Relaxed structures: amorphous Hf56La17Si17Y10 oxide

A learned potential made each cell by melting and quenching, and DFT then relaxed it at 0 K.

A cell of the glass, with its volume free (Hf20La6O67Si6Y4), relaxed in r2SCAN+rVV10:
103
Lattice="10.9712 0 0 0 10.9712 0 0 0 10.9712" pbc="T T T"
O 10.32 9.38 0.057
Y 2.634 6.032 0.239
O 2.137 0 0.319
O 9.471 0.675 0.317
La 2.649 2.5 0.656
O 3.7 4.408 1.048
O 7.228 2.131 1.097
Hf 9.232 2.466 1.22
Hf 0.225 10.901 1.218
Hf 3.007 9.35 1.262
Hf 5.946 0.562 1.449
La 5.952 4.199 1.403
O 10.395 6.542 1.358
O 0.371 1.945 1.45
O 8.726 4.497 1.526
O 6.45 6.964 1.473
O 4.069 7.584 1.527
La 8.635 8.266 1.976
O 4.662 2.105 2.076
O 7.063 9.949 2.249
O 1.336 9.364 2.297
O 4.233 10.528 2.311
O 1.811 6.007 2.441
Si 5.255 7.15 2.583
Si 0.285 6.341 2.746
O 10.338 10.781 3.044
O 9.37 2.578 3.175
O 2.424 2.664 3.286
O 4.972 5.792 3.398
Hf 8.618 4.429 3.61
O 8.259 6.596 3.596
O 10.834 7.729 3.557
O 6.152 0.835 3.706
Hf 3.842 1.172 3.709
O 5.588 8.21 3.718
O 6.785 3.789 3.793
O 10.597 5.248 3.804
O 1.99 0.208 4.072
Hf 0.609 9.726 4.173
La 0.39 2.101 4.328
Hf 6.603 9.895 4.312
La 3.075 4.669 4.399
O 8.661 9.105 4.61
Hf 9.562 6.994 5.149
O 4.464 2.433 5.152
O 4.585 10.522 5.285
Y 6.662 2.252 5.362
Y 6.111 6.425 5.498
O 9.073 3.142 5.574
O 8.114 5.385 5.625
O 2.413 8.893 5.595
O 1.838 6.31 5.654
O 10.765 0.079 5.917
O 0.067 8.422 5.905
O 6.297 8.574 6.009
O 7.373 0.026 6.057
O 1.807 3.305 6.13
Si 3.348 10.083 6.231
Si 1.504 7.699 6.343
O 4.597 5.181 6.38
Si 9.096 4.442 6.534
O 10.347 5.466 6.521
Hf 9.106 9.84 6.524
O 2.493 0.436 6.617
O 8.839 7.792 6.875
Y 3.618 2.464 7.182
Hf 5.984 9.794 7.471
O 5.887 2.977 7.597
O 3.916 9.482 7.642
O 6.759 6.077 7.693
Hf 0.785 0.549 7.801
La 1.297 4.879 7.854
O 1.479 7.46 7.938
O 8.785 4.03 8.063
O 5.079 0.628 8.189
O 10.72 2.254 8.193
O 7.893 9.7 8.196
O 10.235 10.203 8.42
Hf 5.289 4.899 8.452
O 3.372 4.19 8.617
Hf 7.973 7.335 8.709
O 6.031 8.26 8.776
O 1.685 10.034 8.833
O 2.321 1.545 8.921
O 8.246 1.537 8.946
Si 9.345 2.722 8.875
Hf 6.211 1.861 9.436
O 10.019 7.084 9.36
Hf 3.481 10.877 9.398
Hf 0.522 8.508 9.52
O 5.994 3.731 10.03
O 4.7 6.286 10.021
Hf 8.617 10.349 10.002
O 7.896 5.955 10.184
O 9.621 3.388 10.337
O 0.822 5.125 10.254
O 6.8 0.084 10.522
O 4.58 1.267 10.633
O 7.767 8.558 10.615
O 4.377 9.459 10.629
Hf 9.753 5.473 10.741
Hf 5.651 7.891 10.683
O 1.903 8.1 10.846

A cell of the glass, with its volume free (Hf20La6O67Si6Y4), relaxed in r2SCAN+rVV10:
103
Lattice="11.1692 0 0 0 11.1692 0 0 0 11.1692" pbc="T T T"
O 6.262 7.9 0.235
O 7.015 1.846 0.33
Si 9.589 8.979 0.336
Hf 2.782 0.579 0.385
Y 8.655 3.298 0.537
O 7.902 5.51 0.657
Hf 4.646 9.02 0.685
Hf 7.56 11.1 0.727
Hf 3.791 3.565 0.802
O 11.096 9.325 0.877
O 5.654 10.575 1.259
O 1.028 0.643 1.41
O 9.353 0.915 1.375
O 4.748 5.208 1.438
Hf 3.034 6.535 1.379
O 8.518 9.179 1.549
O 3.998 1.781 1.718
O 10.299 3.954 1.777
O 3.072 10.214 1.834
La 10.237 6.182 1.958
O 2.311 4.576 2.076
O 1.407 7.329 2.239
O 4.374 7.741 2.208
Y 6.374 6.621 2.277
Hf 1.167 9.57 2.548
O 7.222 0.262 2.813
O 7.613 3.011 2.989
La 10.72 1.975 3.111
Y 4.735 0.116 3.175
O 8.4 6.254 3.26
O 11.085 10.713 3.517
Si 1.885 4.732 3.615
Si 7.404 1.587 3.724
O 6.543 8.487 3.74
O 10.664 8.085 3.82
O 0.432 5.416 3.936
O 5.955 5.298 4.028
La 8.938 9.754 3.992
O 1.644 3.249 4.217
O 2.249 8.849 4.192
Hf 7.91 4.672 4.345
O 2.785 5.791 4.482
O 2.99 0.393 4.59
O 8.699 1.223 4.622
O 6.005 1.391 4.592
O 9.698 3.812 4.625
Hf 0.967 7.319 4.814
Si 6.02 8.702 5.233
O 4.82 9.814 5.344
O 0.039 1.89 5.55
Hf 2.143 1.862 5.719
O 7.096 3.495 5.845
La 4.694 5.299 5.794
O 3.987 2.839 5.902
Hf 0.034 4.193 5.852
Hf 2.775 9.906 5.868
O 7.319 9.29 6.093
O 9.687 10.631 6.09
O 8.035 5.735 6.187
O 5.704 7.419 6.208
O 0.25 6.119 6.433
O 1.114 8.743 6.364
Hf 5.744 2.141 6.454
Hf 9.495 1.392 6.585
O 1.696 0.176 6.872
O 1.574 3.401 6.951
Hf 7.933 7.541 7.118
O 9.912 3.483 7.33
O 9.723 8.301 7.284
Hf 11.025 10.013 7.388
O 7.681 1.809 7.604
Hf 8.06 4.176 7.681
O 3.4 9.342 7.801
O 5.818 3.843 7.86
O 5.205 1.087 8.074
O 10.524 0.685 8.188
La 5.648 9.942 8.323
O 3.547 4.883 8.466
Y 10.912 6.883 8.524
O 8.656 6.003 8.612
O 7.127 8.189 8.788
O 2.082 7.09 8.868
La 0.9 2.513 8.994
Si 5.015 4.522 9.124
O 0.347 8.992 9.084
O 0.825 4.936 9.227
Si 2.313 5.571 9.352
Hf 6.567 1.902 9.51
O 5.835 5.816 9.514
Hf 2.323 9.113 9.486
O 7.873 3.495 9.584
O 6.822 11.107 9.914
O 1.44 11.114 10.103
O 5.016 3.329 10.243
Hf 7.48 6.709 10.277
O 3.9 10.299 10.332
O 10.42 2.211 10.531
O 9.22 10.28 10.573
O 2.527 2.444 10.783
O 9.5 7.53 10.782
O 2.861 5.305 10.854
Hf 10.766 0.379 11.109
O 2.973 8.012 11.106

A cell of the glass, with its volume free (Hf20La7O67Si6Y3), relaxed in r2SCAN+rVV10:
103
Lattice="11.1889 0 0 0 11.1889 0 0 0 11.1889" pbc="T T T"
O 1.39 0.437 0.073
O 9.366 3.896 0.146
O 6.214 0.26 0.248
O 6.801 3.09 0.232
Hf 7.807 7.623 0.181
O 8.401 9.741 0.272
O 6.549 5.933 0.438
O 0.386 7.576 0.428
Si 6.22 1.743 0.963
O 0.832 4.792 1.026
O 4.233 8.749 1.009
O 8.962 6.325 1.323
O 3.703 5.065 1.439
O 4.714 1.912 1.524
Hf 7.874 4.658 1.465
O 10.794 9.793 1.483
O 10.896 1.799 1.706
La 3.342 11.052 1.73
Hf 7.225 10.405 1.849
Si 2.147 5.259 1.884
O 7.153 8.326 2.018
O 7.259 1.353 2.191
La 4.821 7.039 2.324
Hf 0.559 8.081 2.319
O 2.15 6.808 2.429
Hf 11.147 3.584 2.769
O 9.107 3.736 2.852
O 2.001 4.115 3.047
O 5.457 10.352 2.996
O 6.533 4.72 3.068
O 1.505 9.647 3.219
La 4.136 3.381 3.26
La 10.72 0.115 3.376
O 2.657 1.438 3.481
O 11.094 5.435 3.539
O 10.193 7.857 3.521
O 8.348 10.179 3.476
Hf 8.202 8.075 3.889
Y 7.486 2.694 4.033
O 3.861 8.542 4.13
O 6.314 7.369 4.228
O 0.234 2.392 4.433
Si 4.844 9.817 4.391
O 9.09 1.308 4.684
O 8.537 6.258 4.964
O 3.655 10.817 5.009
Hf 10.635 6.38 5.094
O 6.339 1.276 5.184
O 5.735 3.653 5.207
Hf 6.377 5.603 5.161
Hf 2.154 9.202 5.162
Hf 2.254 1.522 5.413
O 4.273 5.753 5.449
O 2.979 3.409 5.462
O 1.047 7.584 5.563
O 9.024 8.98 5.58
O 5.839 9.73 5.675
O 1.019 10.956 5.669
Y 7.807 11.003 5.865
Hf 10.009 2.533 6.034
O 8.281 3.666 5.95
O 10.703 4.684 6.319
Si 3.5 4.655 6.393
O 3.891 1.367 6.845
Hf 5.681 2.419 6.862
O 0.731 2.121 6.965
O 3.026 9.171 6.996
O 9.559 0.82 7.129
O 6.821 5.847 7.098
Si 9.458 8.623 7.128
Hf 4.558 10.638 7.092
O 2.176 5.135 7.232
O 9.736 7.02 7.186
Hf 8.741 5.22 7.329
O 6.372 0.552 7.535
O 10.925 9.256 7.521
O 4.504 4.094 7.559
Hf 0.153 0.061 7.668
O 8.281 9.379 7.895
Hf 0.624 3.967 8.101
La 1.701 7.418 8.112
O 9.689 3.461 8.168
O 1.976 0.249 8.547
O 6.707 3.097 8.525
O 5.163 9.904 8.774
O 0.326 5.699 8.987
La 5.705 5.552 9.213
O 8.215 5.314 9.307
O 3.748 7.083 9.326
La 7.401 10.784 9.421
O 10.668 11.002 9.644
Hf 8.289 3.212 9.725
O 0.571 2.874 9.776
O 1.453 9.239 9.93
Si 2.051 10.784 10.014
O 6.304 8.074 10.142
O 9.454 7.751 10.164
Hf 4.416 8.73 10.204
O 8.885 1.421 10.3
O 3.552 10.633 10.576
Hf 10.64 9.237 10.783
Hf 10.856 1.565 10.899
Y 10.505 5.767 10.88

A cell of the glass, with its volume free (Hf20La5O64Si6Y3), relaxed in r2SCAN+rVV10:
98
Lattice="10.8867 0 0 0 10.8867 0 0 0 10.8867" pbc="T T T"
O 2.29 2.821 0.074
O 2.247 5.639 0.141
O 0.048 7.214 0.164
O 7.851 2.765 0.306
O 2.729 8.489 0.44
O 7.221 0.077 0.513
Hf 8.944 7.32 0.698
Y 4.851 7.471 1.03
O 7.142 8.279 1.03
Hf 6.241 1.802 1.123
O 10.28 3.435 1.163
Hf 1.611 7.175 1.447
O 4.358 0.984 1.537
O 9.654 9.048 1.541
Hf 2.286 1.366 1.552
O 0.613 0.313 1.689
O 9.163 5.763 1.904
O 4.246 4.211 2.032
Hf 7.935 9.918 2.222
Si 10.176 4.604 2.384
O 0.807 5.196 2.518
O 5.93 6.299 2.564
O 3.153 6.542 2.636
O 6.817 2.987 2.655
O 6.585 0.465 2.978
O 1.129 8.389 3.004
O 9.343 0.129 3.081
O 4.914 8.783 3.104
O 2.626 0.053 3.167
O 2.321 2.608 3.257
Hf 4.677 10.749 3.254
Hf 2.683 4.613 3.395
Hf 5.921 4.501 3.48
Hf 0.358 10.24 3.502
O 9.581 3.994 3.762
O 7.76 8.871 3.892
Hf 6.399 7.563 4.071
La 8.63 1.842 4.211
O 7.313 5.827 4.533
O 0.401 1.106 4.616
La 2.864 7.865 4.621
O 4.361 4.374 4.706
O 4.407 0.399 5.125
Hf 2.319 1.176 5.06
O 2.286 5.585 5.158
O 1.923 9.967 5.194
O 6.994 3.501 5.357
O 10.277 9.588 5.373
O 10.281 6.193 5.542
Hf 8.762 4.954 5.571
O 5.209 7.606 5.67
O 1.891 3.053 6.022
O 8.231 0.466 6.104
O 9.882 3.227 6.372
O 1.356 7.792 6.439
Si 9.069 9.977 6.379
O 4.714 2.598 6.673
Si 6.089 3.466 6.731
Hf 3.406 4.551 6.704
Si 0.457 6.493 6.708
O 8.242 8.668 6.803
Si 0.541 3.36 6.894
Hf 1.007 9.802 6.975
Y 5.283 0.41 7.244
O 2.132 0.651 7.175
O 5.507 4.935 7.233
O 0.927 4.957 7.295
O 8.15 5.557 7.355
O 3.353 6.321 7.619
Hf 5.016 7.31 7.608
O 10.048 10.487 7.697
O 7.063 2.798 7.851
O 4.329 9.169 7.886
O 10.584 6.937 8.106
Y 8.915 1.579 8.155
O 0.607 2.53 8.281
Hf 8.579 7.312 8.263
O 7.073 0.036 8.545
O 3.175 3.751 8.709
O 6.611 7.652 8.815
O 1.563 9.253 8.818
O 4.115 0.712 8.997
Hf 2.459 1.882 9.03
O 9.438 3.584 9.485
La 6.982 4.517 9.595
Hf 3.335 9.754 9.682
La 0.348 5.219 9.761
O 8.841 8.744 9.815
Hf 6.945 9.552 9.943
O 8.67 6.11 10
O 9.805 1.214 10.308
O 5.082 5.807 10.438
O 2.121 0.364 10.473
O 5.35 2.995 10.646
O 5.07 9.218 10.55
La 10.882 9.988 10.581
Si 9.414 2.688 10.855
Hf 3.793 4.303 10.865

A cell of the glass, with its volume free (Hf19La6O65Si6Y4), relaxed in r2SCAN+rVV10:
100
Lattice="10.8978 0 0 0 10.8978 0 0 0 10.8978" pbc="T T T"
O 7.067 3.275 0.114
O 0.407 7.571 0.158
Hf 0.999 1.025 0.448
O 5.913 6.32 0.469
O 8.131 0.404 0.598
O 4.292 3.862 0.593
O 4.381 9.973 0.591
O 8.8 5.521 0.674
O 5.306 1.617 0.764
Hf 7.713 7.262 0.838
O 0.149 2.838 0.958
Hf 6.251 10.567 0.963
O 0.536 5.378 1.3
O 2.609 7.632 1.337
O 10.469 10.848 1.351
Hf 3.593 2.237 1.799
O 9.292 8.094 1.835
Y 7.779 4.278 2.005
O 2.181 0.867 2.133
Si 0.67 3.928 2.061
Y 2.895 9.684 2.143
O 6.481 8.736 2.214
Hf 0.543 7.342 2.256
O 2.284 3.741 2.358
La 3.79 5.755 2.416
Hf 8.919 0.446 2.566
O 8.468 2.384 2.643
O 6.8 0.387 2.829
O 7.479 6.345 2.84
O 5.797 3.975 3.03
O 0.963 9.131 3.07
O 10.666 3.992 3.397
O 4.494 1.52 3.472
O 1.867 6.434 3.572
Si 5.691 8.714 3.683
O 10.51 1.174 3.848
O 4.396 9.682 3.786
Hf 6.465 2.146 3.874
Hf 8.508 7.81 3.871
O 10.3 6.964 3.977
O 5.193 7.15 4.022
O 9.171 9.79 4.048
O 7.846 3.981 4.484
Hf 9.587 2.833 4.628
Hf 0.25 10.282 4.604
Hf 6.342 5.36 4.714
O 6.782 9.052 4.838
O 8.093 1.435 4.915
O 4.198 4.818 4.918
Hf 3.842 0.728 5.272
O 2.111 10.6 5.321
Hf 0.994 6.755 5.377
O 7.693 6.755 5.442
O 2.789 2.463 5.618
O 5.559 2.08 5.758
Si 3.161 4.034 5.919
O 0.34 8.638 5.866
O 1.752 4.895 6.089
O 2.66 7.651 6.299
La 7.993 10.709 6.394
O 10.449 0.098 6.517
O 10.41 2.914 6.507
O 10.366 6.095 6.632
O 4.684 10.448 6.628
O 6.459 4.846 6.688
La 4.948 8.152 6.801
Hf 1.827 9.271 7.189
O 3.856 4.023 7.405
Hf 5.804 3.132 7.495
Hf 0.628 1.379 7.647
Hf 0.246 4.545 7.601
La 8.105 6.337 7.697
O 7.079 8.867 7.775
O 2.227 0.289 7.919
O 7.489 2.16 7.858
O 1.435 3.057 8.335
O 5.867 6.914 8.687
O 0.803 8.538 8.72
O 3.404 8.87 8.666
O 8.527 10.551 8.839
O 9.551 4.583 8.909
O 4.905 2.276 9.24
O 1.17 5.521 9.223
Si 7.158 9.705 9.163
Y 3.818 0.147 9.55
O 10.824 0.994 9.496
Y 2.981 4.031 9.476
O 5.53 4.495 9.459
O 6.012 10.756 9.549
La 8.615 2.036 9.779
O 8.974 7.256 9.813
Si 5.248 6.071 9.891
O 3.622 6.278 10.02
Hf 2.266 7.979 10.139
La 10.056 9.451 10.338
Hf 10.369 5.85 10.377
Si 5.498 3.044 10.635
O 7.272 8.959 10.629
O 2.713 1.93 10.708
O 1.824 10.001 10.798

A cell of the glass, with its volume free (Hf20La6O67Si6Y4), relaxed in r2SCAN+rVV10:
103
Lattice="11.2127 0 0 0 11.2127 0 0 0 11.2127" pbc="T T T"
Si 10.734 4.545 -0.001
O 4.462 3.225 0.218
O 4.006 0.45 0.302
O 5.87 5.49 0.333
O 7.57 9.52 0.297
O 2.878 5.65 0.441
Hf 7.768 5.314 0.505
Hf 0.116 1.45 0.701
Y 4.591 7.237 0.689
O 6.525 0.87 0.88
Hf 2.535 3.619 0.938
O 8.698 7.163 0.905
O 2.466 8.144 0.994
O 4.703 9.405 1.056
Hf 2.82 10.011 1.318
O 9.646 0.585 1.354
O 8.047 3.424 1.45
O 10.723 5.3 1.458
Si 7.836 8.459 1.477
O 1.015 11.006 1.508
Hf 1.311 6.563 1.583
Hf 10.41 9.978 1.813
Hf 5.062 1.826 1.905
O 0.747 2.811 1.925
O 6.485 7.828 2.05
O 3.207 2.3 2.393
O 0.044 8.133 2.37
O 2.145 4.811 2.622
O 8.762 9.095 2.632
O 7.484 5.418 2.745
O 4.44 6.468 2.763
Si 7.467 3.784 2.918
O 5.027 0.269 3.194
O 6.008 3.133 3.171
O 2.685 9.787 3.346
La 9.717 6.537 3.528
O 1.722 6.987 3.661
Hf 6.075 7.069 3.922
O 11.063 10.416 3.894
La 1.584 2.508 4.132
Hf 3.231 5.723 4.166
Hf 1.069 8.798 4.235
O 8.246 3.419 4.321
Hf 4.189 10.397 4.557
O 5.019 8.529 4.743
O 10.494 4.713 4.843
O 7.906 7.161 4.819
O 3.053 3.924 5.016
O 5.204 5.683 5.106
O 3.141 0.81 5.328
Si 9.501 3.599 5.415
O 10.772 7.875 5.443
O 10.226 2.151 5.571
Y 10.374 0.01 5.792
La 6.101 3.687 5.925
O 2 8.825 5.995
O 2.678 6.255 6.187
O 8.513 10.362 6.239
Y 8.69 8.17 6.595
O 6.197 1.322 6.661
O 4.691 10.321 6.655
O 1.367 2.828 6.812
O 8.702 3.963 6.836
Hf 4.178 1.055 7.03
Hf 2.606 4.291 7.048
O 4.278 3.066 7.078
Hf 0.898 7.366 7.083
La 4.228 8.04 7.209
O 6.56 7.656 7.461
O 0.324 0.108 7.624
Hf 7.435 0.107 7.697
O 9.358 6.543 7.893
O 6.186 4.845 8.034
O 1.033 5.508 8.002
O 10.899 8.632 8.239
O 8.782 1.353 8.268
La 11.011 2.339 8.346
Hf 8.116 5.117 8.497
O 2.22 7.815 8.552
O 8.075 9.248 8.695
O 3.466 0.986 8.862
O 3.201 4.318 9.036
Si 6.882 8.152 8.984
Hf 0.382 10.209 9.345
O 6.463 0.341 9.433
Hf 2.164 6.07 9.703
O 4.285 6.461 9.666
O 5.587 8.833 9.684
Hf 5.091 4.598 9.836
O 7.494 6.818 9.772
O 10.836 0.71 10.026
Y 9.835 7.578 10.006
O 7.349 3.964 10.106
Si 2.924 0.754 10.322
O 9.541 5.279 10.304
O 2.165 10.489 10.327
O 1.02 4.342 10.628
La 8.188 1.674 10.768
O 0.594 6.871 10.791
O 1.944 1.913 10.869
O 10.189 3.003 11.016
O 10.568 9.447 10.998
Hf 5.869 10.462 11.029
